Relaxed structures: Fm-3m Cu(100) on Cmcm Gd3NbO7(010)

9 cells of Cu(100) on 1 of Gd3NbO7(010), with [01-1] along [100]; the film is strained by −0.8% and −1.9% in the plane and +1.7% along its normal. The learned potential PET-MAD placed the film on the substrate, for up to three pairs of terminations. DFT then relaxed up to 6 Å on each side of the interface, with the rest of the substrate held and the rest of the film rigid, and the same atoms of each slab alone.

The interface (Cu63Gd24Nb8O56), relaxed in r2SCAN+rVV10:
151
Lattice="7.4295 0 0 0 7.5122 0 0 0 48" pbc="T T F"
O 7.335 5.635 6.605
Gd 1.547 5.61 7.865
Gd 5.756 5.65 7.933
O 3.644 5.625 8.634
O 1.539 0.115 8.864
O 1.534 3.604 8.884
O 5.805 3.636 8.921
O 5.791 0.143 8.963
O 7.403 5.635 9.512
Nb 7.415 3.691 10.047
Nb 7.361 0.064 10.059
Gd 3.456 7.41 10.137
Gd 3.731 3.886 10.181
O 7.427 1.883 10.823
O 3.72 1.876 11.233
O 1.549 7.329 11.423
O 1.428 4.003 11.453
O 5.974 3.968 11.475
O 3.734 5.658 11.49
O 6.204 7.237 11.57
Gd 1.722 1.889 12.528
Gd 5.713 1.872 12.527
Gd 5.481 5.612 12.91
Gd 1.943 5.657 12.882
O 0 1.878 13.902
O 2.255 0.239 14.031
O 5.174 0.239 14.031
O 2.255 3.517 14.031
O 5.174 3.517 14.031
O 0 5.634 13.969
O 3.715 5.634 14.637
Gd 0 0 15.335
Nb 3.715 0 15.335
Gd 0 3.756 15.335
Nb 3.715 3.756 15.335
O 3.715 1.878 16.033
O 2.255 3.995 16.639
O 5.174 3.995 16.639
O 2.255 7.274 16.639
O 5.174 7.274 16.639
O 0 1.878 16.701
O 0 5.634 16.768
Gd 1.99 1.878 17.779
Gd 5.439 1.878 17.779
Gd 1.725 5.634 18.162
Gd 5.705 5.634 18.162
O 3.715 1.878 19.173
O 3.715 5.634 19.241
O 1.46 0.239 19.302
O 5.97 0.239 19.302
O 1.46 3.517 19.302
O 5.97 3.517 19.302
O 0 5.634 19.909
Nb 0 0 20.606
Gd 3.715 0 20.606
Nb 0 3.756 20.606
Gd 3.715 3.756 20.606
O 0 1.878 21.304
O 1.46 3.995 21.911
O 5.97 3.995 21.911
O 1.46 7.274 21.911
O 5.97 7.274 21.911
O 3.715 1.878 21.972
O 3.715 5.634 22.04
Gd 1.762 1.856 23.037
Gd 5.666 1.902 23.039
Gd 2.004 5.614 23.456
Gd 5.424 5.657 23.457
O 5.014 0.283 24.494
O 0.001 1.884 24.455
O 2.426 3.477 24.483
O 2.205 0.202 24.554
O 5.222 3.559 24.554
O -0.001 5.638 24.685
O 3.714 5.638 25.233
Gd 0.195 0.11 25.791
Gd 7.23 3.656 25.794
Nb 3.681 3.797 25.963
Nb 3.746 7.477 25.969
O 3.713 1.883 26.601
O 2.133 3.917 27.086
O 5.301 3.853 27.118
O 2.124 7.427 27.12
O 5.281 7.36 27.103
O 7.424 1.883 27.222
Gd 5.452 1.845 28.174
Gd 1.97 1.93 28.165
O 3.706 1.963 29.64
Cu 7.377 0.726 30.8
Cu 7.381 3.194 30.796
Cu 2.426 5.713 30.839
Cu 4.894 5.72 30.835
Cu 7.375 5.718 30.808
Cu 2.41 0.678 30.889
Cu 4.906 0.676 30.888
Cu 2.412 3.24 30.879
Cu 4.91 3.245 30.86
Cu 1.184 1.962 32.627
Cu 6.136 1.965 32.623
Cu 1.178 4.466 32.594
Cu 3.662 4.47 32.631
Cu 6.14 4.463 32.587
Cu 1.177 6.967 32.598
Cu 3.659 6.961 32.638
Cu 6.141 6.969 32.595
Cu 3.661 1.964 32.706
Cu 2.411 0.698 34.433
Cu 4.909 0.699 34.432
Cu 7.374 0.71 34.42
Cu 2.411 3.227 34.433
Cu 4.909 3.227 34.433
Cu 7.374 3.215 34.421
Cu 2.418 5.717 34.432
Cu 4.902 5.717 34.431
Cu 7.373 5.717 34.397
Cu 1.183 1.962 36.248
Cu 3.66 1.962 36.248
Cu 6.136 1.962 36.248
Cu 1.183 4.466 36.248
Cu 3.66 4.466 36.248
Cu 6.136 4.466 36.248
Cu 1.183 6.97 36.248
Cu 3.66 6.97 36.248
Cu 6.136 6.97 36.248
Cu 2.422 0.711 38.035
Cu 4.899 0.711 38.035
Cu 7.375 0.711 38.035
Cu 2.422 3.215 38.035
Cu 4.899 3.215 38.035
Cu 7.375 3.215 38.035
Cu 2.422 5.719 38.035
Cu 4.899 5.719 38.035
Cu 7.375 5.719 38.035
Cu 1.183 1.961 39.84
Cu 3.659 1.961 39.84
Cu 6.136 1.961 39.84
Cu 1.183 4.465 39.84
Cu 3.659 4.465 39.84
Cu 6.136 4.465 39.84
Cu 1.183 6.969 39.84
Cu 3.659 6.969 39.84
Cu 6.136 6.969 39.84
Cu 2.422 0.709 41.591
Cu 4.898 0.709 41.591
Cu 7.375 0.709 41.591
Cu 2.422 3.213 41.591
Cu 4.898 3.213 41.591
Cu 7.375 3.213 41.591
Cu 2.422 5.717 41.591
Cu 4.898 5.717 41.591
Cu 7.375 5.717 41.591

The strained slab of Fm-3m Cu(100) alone (Cu63), relaxed in r2SCAN+rVV10:
63
Lattice="7.4295 0 0 0 7.5122 0 0 0 24" pbc="T T F"
Cu 2.421 0.719 6.599
Cu 4.898 0.719 6.599
Cu 7.374 0.719 6.599
Cu 2.421 3.223 6.599
Cu 4.898 3.223 6.599
Cu 7.374 3.223 6.599
Cu 2.421 5.727 6.599
Cu 4.898 5.727 6.599
Cu 7.374 5.727 6.599
Cu 1.183 1.971 8.361
Cu 3.659 1.971 8.361
Cu 6.136 1.971 8.361
Cu 1.183 4.475 8.361
Cu 3.659 4.475 8.361
Cu 6.136 4.475 8.361
Cu 1.183 6.979 8.361
Cu 3.659 6.979 8.361
Cu 6.136 6.979 8.361
Cu 2.421 0.719 10.173
Cu 4.898 0.719 10.173
Cu 7.374 0.719 10.173
Cu 2.421 3.223 10.173
Cu 4.898 3.223 10.173
Cu 7.374 3.223 10.173
Cu 2.421 5.727 10.173
Cu 4.898 5.727 10.173
Cu 7.374 5.727 10.173
Cu 1.183 1.971 11.998
Cu 3.659 1.971 11.998
Cu 6.136 1.971 11.998
Cu 1.183 4.475 11.998
Cu 3.659 4.475 11.998
Cu 6.136 4.475 11.998
Cu 1.183 6.979 11.998
Cu 3.659 6.979 11.998
Cu 6.136 6.979 11.998
Cu 2.422 0.72 13.785
Cu 4.898 0.72 13.785
Cu 7.375 0.72 13.785
Cu 2.422 3.224 13.785
Cu 4.898 3.224 13.785
Cu 7.375 3.224 13.785
Cu 2.422 5.728 13.785
Cu 4.898 5.728 13.785
Cu 7.375 5.728 13.785
Cu 1.182 1.97 15.591
Cu 3.659 1.97 15.591
Cu 6.135 1.97 15.591
Cu 1.182 4.474 15.591
Cu 3.659 4.474 15.591
Cu 6.135 4.474 15.591
Cu 1.182 6.978 15.591
Cu 3.659 6.978 15.591
Cu 6.135 6.978 15.591
Cu 2.422 0.718 17.341
Cu 4.898 0.718 17.341
Cu 7.375 0.718 17.341
Cu 2.422 3.222 17.341
Cu 4.898 3.222 17.341
Cu 7.375 3.222 17.341
Cu 2.422 5.726 17.341
Cu 4.898 5.726 17.341
Cu 7.375 5.726 17.341
